Relaxed surfaces of InBiY2S6 (Ibca)

Miller indices refer to the conventional cell with roughly a = 12.7 Å, b = 12.7 Å, c = 12.7 Å. A slab's termination, or an adsorbate's site, needn't be the most stable one. Unless it was free, the lattice is the bulk crystal's, which may come from another functional.

A (111) slab (12 Bi, 12 In, 72 S and 24 Y atoms), relaxed in r2SCAN:
120
Lattice="17.9495 0 0 -9.0008 15.5645 0 0 0 25.3876" pbc="T T F"
S 0.03 2.372 7.66
S -7.023 14.417 7.683
S 6.892 14.411 7.738
S 13.762 2.711 8.007
S 11.19 5.939 8.112
S 4.447 2.201 8.172
S 8.834 2.363 8.247
S 6.903 6.867 8.198
S 8.557 10.441 8.224
S -2.635 6.318 8.287
S -2.545 14.74 8.262
S 4.957 10.241 8.485
In 17.902 0.045 8.73
Y 9.378 7.91 8.747
Bi 6.33 4.074 8.763
Y 11.288 3.304 8.876
Bi 10.625 12.094 8.935
Y 14.106 0.322 9.112
Y 2.172 3.215 9.074
Bi -1.873 3.636 9.249
In 13.153 7.107 9.162
In 4.845 7.836 9.24
In 8.529 0.15 9.266
Bi 2.725 11.244 9.344
Y 6.791 12.164 9.307
Y -4.942 15.35 9.347
S 2.05 8.538 9.387
S -2.008 9.789 9.375
Y -0.547 7.582 9.456
S 11.724 9.182 9.524
Y -2.191 12.4 9.515
S 0.394 13.296 9.5
S 4.069 5.31 9.632
S 11.546 0.814 9.958
S 0.476 5.067 10.079
S 4.455 13.432 10.148
S -4.843 12.703 10.184
S 1.915 1.056 10.529
S 8.973 13.363 10.488
S 16.116 1.182 10.575
S 7.012 3.929 11.314
S 9.09 7.375 11.299
S 11.084 4.179 11.419
S 13.647 7.219 11.689
S 4.822 8.139 11.74
S 8.429 0.239 11.847
S 2.45 11.238 11.95
S 6.442 11.407 12.005
S -3.995 15.551 12.046
S -2.361 4.403 12.121
S -0.434 7.764 12.076
Y 2.164 8.504 12.201
Y 11.379 8.604 12.181
Bi -2.594 9.555 12.219
S -1.968 12.241 12.166
Y 0.528 13.295 12.224
Y 4.894 5.465 12.279
Bi 10.845 1.502 12.368
In 0.039 5.224 12.694
In 9.014 5.224 12.694
In -4.461 13.007 12.694
In 4.513 13.007 12.694
Bi 7.182 8.947 13.019
Y 13.133 4.984 13.109
Bi 2.672 0.894 13.169
Y 6.649 1.845 13.207
Y 15.863 1.945 13.187
Y 8.499 12.719 13.164
S -6.955 13.773 13.222
S 0.512 2.685 13.312
S 2.439 6.045 13.266
S -4.928 10.463 13.342
S 2.585 14.606 13.383
S 6.577 14.775 13.438
S 9.599 10.21 13.54
S 13.205 2.31 13.648
S 4.381 3.23 13.698
S 6.944 6.27 13.969
S 8.938 3.074 14.088
S 11.016 6.52 14.073
S 1.912 9.267 14.812
S -1.837 9.393 14.858
S 0.054 12.65 14.9
S 4.572 12.581 15.24
S -4.079 13.31 15.204
S -0.398 5.382 15.309
S 6.482 9.635 15.43
S 13.959 5.139 15.756
S 6.304 1.267 15.864
Y 0.625 2.866 15.931
S 8.632 12.717 15.888
Y -6.732 13.614 15.872
S 2.086 0.66 16.013
S 15.977 1.911 16.001
Y -3.981 10.663 16.041
Bi 6.302 14.77 16.043
In 13.183 2.613 16.148
Bi 1.952 6.813 16.139
In 9.499 10.299 16.122
Y 2.236 13.849 16.08
In 4.875 3.342 16.226
Y -2.094 7.234 16.313
Y 3.922 10.127 16.275
Y 6.74 7.145 16.511
Bi -1.598 13.919 16.453
Y 8.65 2.539 16.64
Bi 11.698 6.375 16.625
In 0.126 10.404 16.658
S 13.071 0.208 16.902
S 2.713 4.131 17.1
S 9.194 8.086 17.141
S -6.378 11.274 17.125
S 9.471 0.008 17.163
S 11.124 3.582 17.19
S -4.369 8.247 17.216
S 6.837 4.51 17.276
S 4.266 7.738 17.38
S 2.135 11.602 17.649
S 0.048 8.077 17.727
S -1.9 11.597 17.704

A (110) slab (8 Bi, 8 In, 48 S and 16 Y atoms), relaxed in r2SCAN with the first 40 atoms held:
80
Lattice="10.9988 0 0 -3.6969 10.3589 0 0 0 31.9678" pbc="T T F"
S 1.171 5.108 12.145
Bi 5.137 0.256 12.204
S 4.441 2.938 12.225
In 1.82 2.593 12.641
S 8.077 7.317 12.569
In 5.471 7.773 12.641
S 2.866 8.229 12.714
S 2.47 0.079 13.138
S -0.8 2.249 13.058
Bi -1.496 4.931 13.079
Y 2.167 6.225 14.45
S 4.908 6.113 14.621
S 6.162 9.478 14.585
S 6.203 0.884 14.744
Y 5.133 3.394 14.889
Y -2.215 8.573 14.889
S 2.41 3.558 15.033
S 7.77 4.096 15.157
S -0.481 6.408 15.193
Y 8.797 1.552 15.328
S -0.791 10.13 16.64
S 2.352 7.779 16.719
Bi 5.112 8.026 16.699
In 5.493 0.005 17.136
S -0.55 2.884 17.064
In 9.144 5.184 17.136
S 7.839 7.485 17.209
S 8.079 0.238 17.633
Bi 2.176 2.342 17.574
S 4.936 2.589 17.553
Y -1.508 8.816 18.945
S 7.77 3.96 19.08
S -0.481 6.273 19.116
S 4.878 6.81 19.239
Y 9.503 1.795 19.384
Y 2.156 6.975 19.384
S 1.085 9.484 19.528
S 1.126 0.89 19.688
S 2.381 4.255 19.652
Y 5.121 4.143 19.823
S 6.653 4.89 7.548
S 9.598 2.535 7.814
S 4.37 1.93 7.924
Bi 1.108 2.943 7.926
S 2.956 8.195 7.975
S 0.559 5.359 8.527
Bi 5.932 7.305 8.48
In 1.765 10.22 8.485
In 8.977 5.077 8.577
S -2.479 7.601 8.725
Y 5.698 3.458 9.714
S 1.249 1.677 10.207
S 0.324 8.971 10.249
S 6.878 1.055 10.28
Y 2.166 6.974 10.273
Y 9.465 1.725 10.455
S 4.82 6.037 10.504
S 6.008 9.393 10.662
S 8.19 4.13 10.768
Y -2.294 9.272 10.854
S 8.001 8.064 21.059
S 4.781 10.232 21.057
Bi 8.803 5.403 21.196
S 4.312 2.068 21.476
S -0.849 3.041 21.735
In 5.45 7.78 21.691
In 1.721 2.608 21.778
S 2.807 7.418 21.999
S 6.098 5.21 22.197
Bi 2.067 10.122 22.204
Y 9.421 0.851 23.307
Y -2.27 8.642 23.537
S 1.101 0.913 23.577
Y 5.008 3.335 23.605
S -1.391 6.077 23.788
Y 1.139 6.529 23.823
S 2.516 4.23 23.865
S 6.913 1.537 24.114
S 6.045 8.604 24.053
S 0.424 9.085 24.079

A (101) slab (8 Bi, 8 In, 48 S and 16 Y atoms), relaxed in r2SCAN with the first 40 atoms held:
80
Lattice="10.9988 0 0 3.6476 10.3763 0 0 0 31.9496" pbc="T T F"
Bi 8.834 6.258 12.137
S 10.498 1.405 12.287
S 7.819 3.689 12.361
S 2.43 4.332 12.392
Y 5.171 4.424 12.574
Y 12.494 9.612 12.574
S 4.986 1.682 12.787
S 6.167 6.979 12.757
S 9.9 8.773 12.861
Bi 2.226 1.577 13.011
S 13.556 7.754 14.311
Y 9.553 2.871 14.389
S 10.26 5.509 14.459
In 5.542 0.03 14.818
In 1.866 5.218 14.818
S 6.603 9.86 14.773
S 8.128 0.577 14.864
S 4.471 4.928 15.177
Y 5.179 7.565 15.247
S 1.175 2.683 15.325
Bi 12.506 8.86 16.625
S 4.831 1.663 16.775
S 9.746 8.755 16.849
S 8.565 3.457 16.879
Y 2.238 0.824 17.062
Y 9.561 6.012 17.062
S 12.302 6.105 17.244
S 6.912 6.747 17.275
S 4.234 9.032 17.349
Bi 5.898 4.178 17.499
S 11.835 2.443 18.799
S 8.625 0.078 18.947
Y 5.902 0.285 18.876
In 9.214 2.632 19.305
S 4.165 5.561 19.26
In 5.539 7.82 19.305
S 6.912 10.079 19.351
Y 12.527 4.979 19.734
S 9.804 5.186 19.664
S 6.593 2.821 19.812
Bi 5.119 3.545 7.848
S 5.036 8.619 7.831
S 11.879 6.798 7.872
S 2.468 3.46 8.036
S 4.989 1.029 8.301
S 7.946 3.721 8.301
Y 2.249 0.797 8.445
Y 9.565 5.811 8.417
Bi 13.465 9.282 8.485
S 10.695 1.383 8.555
S 8.2 7.661 9.708
Y 2.12 5.445 9.798
S 4.93 5.171 9.921
In 9.098 2.521 10.245
In 5.596 7.781 10.213
S 7.868 0.238 10.258
S 10.598 4.778 10.558
S 2.983 8.02 10.733
Y 8.934 10.194 10.766
S 6.208 10.238 10.865
Bi 1.636 0.954 21.16
S 9.799 9.314 21.238
S 6.875 6.559 21.319
S 4.158 8.861 21.337
Y 12.5 9.645 21.584
S 9.868 1.814 21.683
S 2.675 3.515 21.744
Y 5.202 4.423 21.665
S 12.256 6.911 21.705
Bi 9.554 6.671 22.263
Y 5.958 8.022 23.303
S 2.954 0.269 23.438
In 1.919 5.205 23.441
In 5.565 0.018 23.469
S 6.148 2.604 23.479
Y 8.718 2.394 23.88
S 4.259 5.946 23.912
S 10.578 4.614 24.13
S 11.847 10.221 24.165
S 8.536 8.025 24.365

A (011) slab (8 Bi, 8 In, 48 S and 16 Y atoms), relaxed in r2SCAN with the first 40 atoms held:
80
Lattice="10.9988 0 0 -3.6543 10.374 0 0 0 31.8886" pbc="T T F"
S 2.458 7.795 12.138
Y 5.199 8 12.15
S -0.711 10.175 12.157
S -0.404 2.857 12.498
In -1.778 5.152 12.589
In 1.894 10.339 12.589
S 7.847 7.447 12.679
S 8.154 0.13 13.02
Y 2.244 2.304 13.027
S 4.985 2.509 13.039
Y -1.418 8.791 14.404
S 7.847 3.98 14.52
S -0.473 6.237 14.618
S 5.014 6.808 14.629
Bi 9.58 1.763 14.833
Bi 2.254 6.95 14.833
S 2.487 4.141 15.047
S 1.203 9.506 15.036
S 1.248 0.865 15.146
Y 5.21 4.098 15.262
Y 8.874 5.398 16.639
S 8.156 8.051 16.627
S 4.859 10.249 16.646
S 4.519 2.017 16.986
In 1.898 2.55 17.077
In 5.57 7.737 17.077
S -0.723 3.083 17.168
S 6.28 5.225 17.508
S 2.983 7.423 17.527
Y 2.266 10.076 17.515
Y 9.584 1.002 18.892
S 2.547 4.235 19.008
S 1.308 0.959 19.107
S -1.062 5.968 19.118
Bi 5.214 3.337 19.321
Bi -2.113 8.524 19.321
S 6.126 8.665 19.524
S 0.614 9.237 19.536
S 6.947 1.12 19.634
Y 1.559 6.683 19.75
S 5.563 2.812 7.541
S 1.075 4.912 7.586
Y 5.23 0.313 7.909
S 3.135 8.254 7.874
S 7.86 7.079 7.994
S 2.613 0.382 8.278
S 9.932 2.244 8.417
In 1.394 2.573 8.534
In 5.508 7.76 8.504
Y -1.503 4.912 8.556
Y 2.199 6.244 9.702
Bi 5.295 3.28 10.123
S 6.29 9.532 10.135
S 6.273 0.702 10.24
S 4.859 6.088 10.249
Bi -2.121 8.55 10.284
S 2.462 3.589 10.58
S 7.888 4.116 10.619
S -0.413 6.323 10.566
Y 8.86 1.591 10.802
S 6.69 5.092 20.988
S 9.833 2.626 21.113
Y 1.6 2.774 21.151
S 3.265 8.063 21.542
In -1.781 5.176 21.603
In 5.532 0.065 21.679
S 4.232 2.33 21.66
S -2.304 7.731 21.945
S 0.907 5.348 22.062
Y 5.933 7.521 22.133
Y 6.118 3.768 23.191
S 6.929 1.21 23.531
S 1.429 1.776 23.594
Bi 9.496 1.814 23.619
Bi 2.232 6.997 23.628
S 0.619 9.227 23.598
Y -2.033 9.625 23.746
S 8.637 4.463 23.97
S 4.757 5.876 23.963
S 6.363 9.405 23.963
